Relaxed structures from a DFT study of a vacancy of Mo in free-standing monolayer MoS2 (2H) under 2% biaxial compression

They can include metastable forms and reference structures, such as a clean host or a free molecule. Learned potentials proposed many of the starting structures, and made any amorphous part.

A slab (Mo35S72, charge -2, net moment 2 μB), relaxed in r2SCAN+rVV10:
107
Lattice="18.6531 0 0 -9.3265 16.154 0 0 0 19" pbc="T T F"
S 0.032 1.845 7.828
S 9.316 1.786 7.809
S 12.447 1.785 7.79
S 15.594 1.766 7.804
S -1.542 4.513 7.801
S 1.562 4.489 7.835
S 4.649 4.453 7.829
S 7.766 4.475 7.806
S 10.885 4.485 7.793
S 14.004 4.482 7.79
S -3.11 7.199 7.804
S -0.002 7.198 7.803
S 3.106 7.182 7.806
S 6.219 7.179 7.806
S 9.334 7.191 7.807
S 12.438 7.193 7.809
S -4.673 9.903 7.847
S -1.572 9.893 7.825
S 1.542 9.879 7.808
S 4.66 9.874 7.806
S 7.794 9.901 7.83
S -0.027 12.569 7.825
S 3.092 12.556 7.803
S 6.221 12.557 7.835
S -1.586 15.249 7.847
S 1.537 15.247 7.804
S 4.648 15.233 7.801
S 7.745 15.202 7.827
S 3.045 1.7 7.921
S 6.19 1.765 7.857
S 10.893 9.91 7.858
S -6.25 12.63 7.945
S -3.151 12.588 7.888
S 9.377 12.665 7.921
S -4.736 15.251 7.944
S -8.484 15.667 9.349
Mo -1.521 2.717 9.371
Mo 4.651 2.68 9.436
Mo 7.772 2.688 9.395
Mo 10.889 2.688 9.368
Mo 14.01 2.68 9.361
Mo -3.106 5.4 9.372
Mo 0.003 5.416 9.387
Mo 3.112 5.404 9.397
Mo 6.217 5.38 9.383
Mo 9.33 5.382 9.372
Mo 12.444 5.38 9.368
Mo -4.66 8.08 9.394
Mo -1.555 8.089 9.387
Mo 1.552 8.088 9.384
Mo 4.659 8.079 9.38
Mo 7.775 8.079 9.383
Mo 10.884 8.079 9.396
Mo -3.109 10.77 9.43
Mo -0.006 10.773 9.397
Mo 3.098 10.766 9.384
Mo 6.202 10.757 9.398
Mo 9.331 10.785 9.437
Mo 4.638 13.443 9.387
Mo -1.555 13.461 9.43
Mo 1.544 13.456 9.387
Mo -0.001 16.149 9.393
Mo 3.097 16.144 9.371
Mo 6.213 16.113 9.371
Mo 1.54 2.734 9.452
Mo -6.204 10.767 9.462
Mo -4.668 13.464 9.518
Mo 7.729 13.453 9.453
Mo -3.101 16.143 9.462
Mo -7.734 13.419 9.616
Mo -6.162 16.141 9.615
S 12.453 1.792 10.939
S 15.58 1.774 10.928
S 10.89 4.482 10.942
S 14.001 4.473 10.939
S 6.233 1.813 11.001
S 9.344 1.8 10.958
S -0.006 1.864 10.983
S -1.556 4.509 10.951
S 1.551 4.547 10.986
S 4.669 4.503 10.976
S 7.78 4.493 10.956
S -3.104 7.175 10.961
S -0.001 7.2 10.966
S 3.109 7.197 10.965
S 6.217 7.179 10.953
S 9.325 7.17 10.956
S 12.439 7.162 10.959
S -4.645 9.839 11.006
S 10.873 9.848 11.002
S -1.542 9.864 10.983
S 1.553 9.873 10.965
S 4.648 9.863 10.965
S 7.761 9.858 10.977
S -3.075 12.544 11.034
S 6.164 12.537 10.987
S 0.013 12.558 10.983
S 3.091 12.555 10.966
S 4.643 15.248 10.951
S 7.711 15.229 10.981
S -1.517 15.257 11.005
S 1.56 15.255 10.96
S 3.097 1.857 11.067
S -6.173 12.493 11.13
S 9.267 12.542 11.069
S -4.579 15.253 11.13
S -7.733 15.235 11.21

A slab (Mo35S72, charge -2, net moment 2 μB), relaxed in rev-vdW-DF2:
107
Lattice="18.6397 0 0 -9.3199 16.1425 0 0 0 19" pbc="T T F"
S 7.651 15.171 7.729
S 6.174 12.517 7.837
S 9.334 12.551 7.834
S 6.195 1.799 7.94
S 9.322 1.793 7.919
S 12.456 1.792 7.907
S 15.627 1.788 7.926
S 7.764 4.476 7.925
S 10.887 4.476 7.913
S 14.011 4.468 7.919
S -3.094 7.171 7.921
S 0.003 7.168 7.936
S 3.096 7.163 7.929
S 6.206 7.159 7.914
S 9.326 7.162 7.902
S 12.442 7.163 7.908
S 4.64 9.845 7.889
S 7.763 9.849 7.874
S -4.656 9.868 7.904
S -1.558 9.864 7.914
S 1.538 9.855 7.91
S 10.887 9.857 7.884
S 3.077 12.54 7.879
S -6.209 12.568 7.896
S -3.116 12.565 7.91
S -0.016 12.554 7.906
S 1.54 15.243 7.9
S 4.63 15.232 7.865
S -7.839 15.281 7.929
S -4.704 15.271 7.94
S -1.571 15.251 7.918
S 3.07 1.801 7.988
S -1.518 4.471 7.967
S 1.553 4.47 7.98
S 4.648 4.473 7.951
S 0.039 1.657 8.144
Mo 9.32 10.763 9.449
Mo 4.644 13.434 9.444
Mo 7.751 13.434 9.383
Mo 10.848 13.482 9.441
Mo 6.249 16.071 9.418
Mo 6.207 -0.001 9.518
Mo 7.772 2.686 9.516
Mo 10.892 2.682 9.499
Mo 14.021 2.667 9.5
Mo -3.099 5.388 9.518
Mo 3.111 5.398 9.543
Mo 6.217 5.379 9.518
Mo 9.33 5.375 9.5
Mo 12.444 5.369 9.5
Mo -4.656 8.076 9.498
Mo -1.552 8.081 9.514
Mo 1.551 8.08 9.517
Mo 4.657 8.073 9.501
Mo 7.77 8.07 9.483
Mo 10.88 8.069 9.484
Mo 6.201 10.75 9.458
Mo -6.215 10.767 9.483
Mo -3.111 10.768 9.498
Mo -0.007 10.766 9.5
Mo 3.098 10.759 9.484
Mo 1.546 13.447 9.486
Mo -4.67 13.458 9.501
Mo -1.561 13.453 9.502
Mo -0.002 16.137 9.501
Mo 3.105 16.132 9.481
Mo 3.068 0.008 9.56
Mo -1.472 2.696 9.582
Mo 1.561 2.713 9.617
Mo 4.658 2.69 9.552
Mo 0.008 5.404 9.556
S 7.903 15.28 10.857
S 6.226 12.564 11.02
S 9.296 12.584 11.013
S 4.688 15.222 11.033
S 15.585 1.716 11.074
S 6.227 1.786 11.117
S 9.338 1.787 11.092
S 12.456 1.775 11.08
S -1.557 4.517 11.135
S 4.672 4.496 11.127
S 7.781 4.485 11.099
S 10.888 4.476 11.087
S 13.996 4.46 11.092
S -3.111 7.187 11.099
S -0.001 7.208 11.121
S 3.114 7.202 11.112
S 6.224 7.189 11.088
S 9.326 7.181 11.076
S 12.429 7.173 11.081
S -4.673 9.878 11.082
S -1.56 9.88 11.094
S 1.554 9.883 11.091
S 4.665 9.88 11.072
S 7.77 9.881 11.051
S 10.86 9.878 11.061
S -6.257 12.58 11.062
S -3.119 12.559 11.09
S -0.001 12.56 11.086
S 3.113 12.557 11.064
S -4.67 15.237 11.105
S -1.554 15.241 11.096
S 1.563 15.237 11.079
S -7.836 15.292 11.071
S 3.117 1.784 11.167
S 1.566 4.537 11.164
S 0.006 1.93 11.271
